Relaxed structures: R-3m CuGaO2(01-12) on C2/c Ba2ZnO3(001)

4 cells of CuGaO2(01-12) on 2 of Ba2ZnO3(001), with [01-1-1] along [100]; the film is strained by −2.9% and −4.3% in the plane and +3.7% along its normal. The learned potential PET-MAD placed the film on the substrate, for up to three pairs of terminations. DFT then relaxed up to 6 Å on each side of the interface, with the rest of the substrate held and the rest of the film rigid, and the same atoms of each slab alone.

The interface (24 Ba, 36 Cu, 36 Ga, 108 O and 12 Zn atoms), relaxed in r2SCAN+rVV10:
216
Lattice="5.8028 0 0 0 11.3282 0 0 0 56" pbc="T T F"
O 0.705 4.355 7.556
O 3.606 10.02 7.556
Ba 3.178 4.28 7.871
Ba 0.277 9.944 7.871
O 2.915 1.947 8.72
O 0.014 7.611 8.72
Zn 3.253 0.021 8.889
Ba 0.329 2.322 8.931
Zn 0.351 5.685 8.889
Ba 3.23 7.986 8.931
O 4.865 4.572 10.049
O 2.006 5.615 10.015
O 1.963 10.236 10.049
O 4.907 11.279 10.015
Zn 3.605 5.649 11.133
Zn 0.703 11.313 11.133
Ba 3.586 2.306 11.318
Ba 0.684 7.97 11.318
O 0.956 1.919 11.531
O 3.857 7.583 11.531
Ba 0.692 4.479 12.241
Ba 3.593 10.143 12.241
O 3.439 4.546 12.775
O 0.537 10.21 12.775
O 3.748 1.118 13.637
O 0.846 6.782 13.637
Ba 0.7 1.177 14.15
Ba 3.602 6.841 14.15
O 0.402 3.725 14.872
O 3.303 9.389 14.872
Ba 3.605 3.339 15.12
Ba 0.704 9.003 15.12
Zn 0.693 5.641 15.253
Zn 3.594 11.305 15.253
O 2.332 1.077 16.34
O 2.332 5.631 16.34
O 5.234 6.741 16.34
O 5.234 11.295 16.34
Zn 3.972 5.641 17.427
Zn 1.07 11.305 17.427
Ba 1.06 3.339 17.559
Ba 3.961 9.003 17.559
O 4.263 3.725 17.807
O 1.361 9.389 17.807
Ba 3.964 1.177 18.53
Ba 1.063 6.841 18.53
O 0.917 1.118 19.042
O 3.818 6.782 19.042
O 1.226 4.546 19.904
O 4.127 10.21 19.904
Ba 3.924 4.466 20.436
Ba 1.075 10.144 20.438
O 0.791 7.625 21.109
O 3.771 1.903 21.212
Ba 3.941 7.994 21.33
Ba 1.05 2.282 21.378
Zn 1.001 5.701 21.482
Zn 3.995 11.313 21.591
O 5.513 4.6 22.553
O 2.595 5.749 22.606
O 2.686 10.214 22.605
O 5.596 11.247 22.795
Zn 4.268 5.78 23.679
Zn 1.524 0.027 23.798
O 4.668 7.652 23.799
Ba 1.389 7.951 23.783
O 1.812 1.93 23.942
Ba 4.331 2.243 24.007
Ba 1.314 4.342 24.557
Ba 4.395 9.921 24.816
O 3.89 4.532 25.096
O 1.823 10.103 25.326
O 0.404 5.88 26.573
Cu 3.581 5.382 26.698
O 5.731 0.262 26.799
O 0.058 3.087 26.84
O 5.781 8.675 26.881
Ga 1.218 10.14 27.103
Cu 4.121 3.038 27.547
Cu 4.079 0.313 27.611
Ga 0.991 1.627 27.551
Ga 1.087 4.513 27.639
Ga 1.071 7.289 27.56
Cu 4.133 8.647 27.703
O 2.281 0.242 27.985
O 2.326 8.712 28.002
O 2.331 3.037 28.055
O 2.47 5.909 28.146
O 0.579 1.654 29.445
O 0.612 7.264 29.44
O 0.589 10.134 29.403
O 0.621 4.491 29.478
Ga 1.746 0.19 29.98
Cu 4.66 1.628 30.041
Ga 1.807 3.042 30.026
Ga 1.884 5.903 30.023
Ga 1.763 8.748 29.971
Cu 4.682 10.134 30.011
Cu 4.717 4.453 30.118
Cu 4.71 7.333 30.098
O 2.933 1.61 30.609
O 2.979 4.448 30.648
O 2.969 7.348 30.639
O 2.953 10.14 30.603
O 1.216 5.886 31.95
O 1.206 8.721 31.95
O 1.205 0.224 31.954
O 1.208 3.054 31.951
Cu 5.283 0.222 32.549
Cu 5.283 3.054 32.549
Cu 5.283 5.886 32.549
Cu 5.283 8.718 32.549
Ga 2.383 1.639 32.553
Ga 2.383 4.471 32.553
Ga 2.383 7.303 32.553
Ga 2.383 10.135 32.553
O 3.568 0.218 33.136
O 3.568 3.05 33.136
O 3.568 5.882 33.136
O 3.568 8.714 33.136
O 1.911 1.645 34.518
O 1.911 4.477 34.518
O 1.911 7.309 34.518
O 1.911 10.141 34.518
Ga 3.095 0.223 35.1
Cu 0.192 1.638 35.096
Ga 3.095 3.055 35.1
Cu 0.192 4.47 35.096
Ga 3.095 5.887 35.1
Cu 0.192 7.302 35.096
Ga 3.095 8.719 35.1
Cu 0.192 10.134 35.096
O 4.28 1.634 35.683
O 4.28 4.466 35.683
O 4.28 7.298 35.683
O 4.28 10.13 35.683
O 2.623 0.229 37.065
O 2.623 3.061 37.065
O 2.623 5.893 37.065
O 2.623 8.725 37.065
Cu 0.904 0.222 37.643
Ga 3.807 1.639 37.647
Cu 0.904 3.054 37.643
Ga 3.807 4.471 37.647
Cu 0.904 5.886 37.643
Ga 3.807 7.303 37.647
Cu 0.904 8.718 37.643
Ga 3.807 10.135 37.647
O 4.992 0.218 38.23
O 4.992 3.05 38.23
O 4.992 5.882 38.23
O 4.992 8.714 38.23
O 3.334 1.645 39.612
O 3.334 4.477 39.612
O 3.334 7.309 39.612
O 3.334 10.141 39.612
Ga 4.519 0.223 40.194
Cu 1.616 1.638 40.19
Ga 4.519 3.055 40.194
Cu 1.616 4.47 40.19
Ga 4.519 5.887 40.194
Cu 1.616 7.302 40.19
Ga 4.519 8.719 40.194
Cu 1.616 10.134 40.19
O 5.703 1.634 40.777
O 5.703 4.466 40.777
O 5.703 7.298 40.777
O 5.703 10.13 40.777
O 4.046 0.229 42.159
O 4.046 3.061 42.159
O 4.046 5.893 42.159
O 4.046 8.725 42.159
Cu 2.328 0.222 42.737
Ga 5.23 1.639 42.741
Cu 2.328 3.054 42.737
Ga 5.23 4.471 42.741
Cu 2.328 5.886 42.737
Ga 5.23 7.303 42.741
Cu 2.328 8.718 42.737
Ga 5.23 10.135 42.741
O 0.612 0.218 43.324
O 0.612 3.05 43.324
O 0.612 5.882 43.324
O 0.612 8.714 43.324
O 4.675 1.636 44.67
O 4.675 4.468 44.67
O 4.675 7.3 44.67
O 4.675 10.132 44.67
Cu 2.946 1.633 45.233
Cu 2.946 4.465 45.233
Cu 2.946 7.297 45.233
Cu 2.946 10.129 45.233
Ga 0.023 0.221 45.289
Ga 0.023 3.053 45.289
Ga 0.023 5.885 45.289
Ga 0.023 8.717 45.289
O 1.222 1.636 45.821
O 1.222 4.468 45.821
O 1.222 7.3 45.821
O 1.222 10.132 45.821
O 5.339 0.218 47.279
O 5.339 3.051 47.279
O 5.339 5.883 47.279
O 5.339 8.715 47.279
Ga 0.852 1.637 47.742
Ga 0.852 4.469 47.742
Ga 0.852 7.301 47.742
Ga 0.852 10.133 47.742
Cu 3.561 0.218 47.769
Cu 3.561 3.05 47.769
Cu 3.561 5.882 47.769
Cu 3.561 8.714 47.769
O 1.841 0.221 48.434
O 1.841 3.053 48.434
O 1.841 5.885 48.434
O 1.841 8.717 48.434

The strained slab of R-3m CuGaO2(01-12) alone (36 Cu, 36 Ga and 72 O atoms), relaxed in r2SCAN+rVV10:
144
Lattice="5.8028 0 0 0 11.3282 0 0 0 35.84" pbc="T T F"
O 5.785 0.222 7.141
O 5.785 3.054 7.141
O 5.785 5.886 7.141
O 5.785 8.718 7.141
Cu 4.067 0.222 7.794
Ga 0.976 1.638 7.823
Cu 4.067 3.054 7.794
Ga 0.976 4.47 7.823
Cu 4.067 5.886 7.794
Ga 0.976 7.303 7.823
Cu 4.067 8.719 7.794
Ga 0.976 10.134 7.823
O 2.294 0.222 8.285
O 2.294 3.054 8.285
O 2.294 5.886 8.285
O 2.294 8.718 8.285
O 0.602 1.639 9.738
O 0.602 4.471 9.738
O 0.602 7.303 9.738
O 0.602 10.135 9.738
Ga 1.803 0.222 10.279
Cu 4.683 1.638 10.334
Ga 1.803 3.054 10.279
Cu 4.683 4.47 10.334
Ga 1.803 5.886 10.279
Cu 4.683 7.302 10.334
Ga 1.803 8.719 10.279
Cu 4.683 10.134 10.334
O 2.955 1.639 10.896
O 2.955 4.471 10.896
O 2.955 7.303 10.896
O 2.955 10.135 10.896
O 1.208 0.223 12.228
O 1.208 3.055 12.228
O 1.208 5.887 12.228
O 1.208 8.719 12.228
Cu 5.282 0.222 12.825
Ga 2.382 1.639 12.829
Cu 5.282 3.054 12.825
Ga 2.382 4.471 12.829
Cu 5.282 5.886 12.825
Ga 2.382 7.303 12.829
Cu 5.282 8.718 12.825
Ga 2.382 10.135 12.829
O 3.567 0.218 13.412
O 3.567 3.05 13.412
O 3.567 5.882 13.412
O 3.567 8.714 13.412
O 1.91 1.645 14.795
O 1.91 4.477 14.795
O 1.91 7.309 14.795
O 1.91 10.141 14.795
Ga 3.094 0.223 15.377
Cu 0.191 1.638 15.373
Ga 3.094 3.055 15.377
Cu 0.191 4.47 15.373
Ga 3.094 5.887 15.377
Cu 0.191 7.302 15.373
Ga 3.094 8.719 15.377
Cu 0.191 10.134 15.373
O 4.279 1.634 15.959
O 4.279 4.466 15.959
O 4.279 7.298 15.959
O 4.279 10.13 15.959
O 2.621 0.229 17.342
O 2.621 3.061 17.342
O 2.621 5.893 17.342
O 2.621 8.725 17.342
Cu 0.903 0.222 17.92
Ga 3.805 1.639 17.924
Cu 0.903 3.054 17.92
Ga 3.805 4.471 17.924
Cu 0.903 5.886 17.92
Ga 3.805 7.303 17.924
Cu 0.903 8.718 17.92
Ga 3.805 10.135 17.924
O 4.99 0.218 18.507
O 4.99 3.05 18.507
O 4.99 5.882 18.507
O 4.99 8.714 18.507
O 3.333 1.645 19.889
O 3.333 4.477 19.889
O 3.333 7.309 19.889
O 3.333 10.141 19.889
Ga 4.517 0.223 20.471
Cu 1.614 1.638 20.467
Ga 4.517 3.055 20.471
Cu 1.614 4.47 20.467
Ga 4.517 5.887 20.471
Cu 1.614 7.302 20.467
Ga 4.517 8.719 20.471
Cu 1.614 10.134 20.467
O 5.702 1.634 21.054
O 5.702 4.466 21.054
O 5.702 7.298 21.054
O 5.702 10.13 21.054
O 4.045 0.229 22.436
O 4.045 3.061 22.436
O 4.045 5.893 22.436
O 4.045 8.725 22.436
Cu 2.326 0.222 23.014
Ga 5.229 1.639 23.018
Cu 2.326 3.054 23.014
Ga 5.229 4.471 23.018
Cu 2.326 5.886 23.014
Ga 5.229 7.303 23.018
Cu 2.326 8.718 23.014
Ga 5.229 10.135 23.018
O 0.611 0.218 23.601
O 0.611 3.05 23.601
O 0.611 5.882 23.601
O 0.611 8.714 23.601
O 4.673 1.636 24.947
O 4.673 4.468 24.947
O 4.673 7.3 24.947
O 4.673 10.132 24.947
Cu 2.945 1.633 25.509
Cu 2.945 4.465 25.509
Cu 2.945 7.297 25.509
Cu 2.945 10.129 25.509
Ga 0.022 0.221 25.565
Ga 0.022 3.053 25.565
Ga 0.022 5.885 25.565
Ga 0.022 8.717 25.565
O 1.221 1.636 26.098
O 1.221 4.468 26.098
O 1.221 7.3 26.098
O 1.221 10.132 26.098
O 5.338 0.218 27.556
O 5.338 3.051 27.556
O 5.338 5.883 27.556
O 5.338 8.715 27.556
Cu 3.559 0.218 28.046
Ga 0.851 1.637 28.019
Cu 3.559 3.05 28.046
Ga 0.851 4.469 28.019
Cu 3.559 5.882 28.046
Ga 0.851 7.301 28.019
Cu 3.559 8.714 28.046
Ga 0.851 10.133 28.019
O 1.839 0.221 28.71
O 1.839 3.053 28.71
O 1.839 5.885 28.71
O 1.839 8.717 28.71
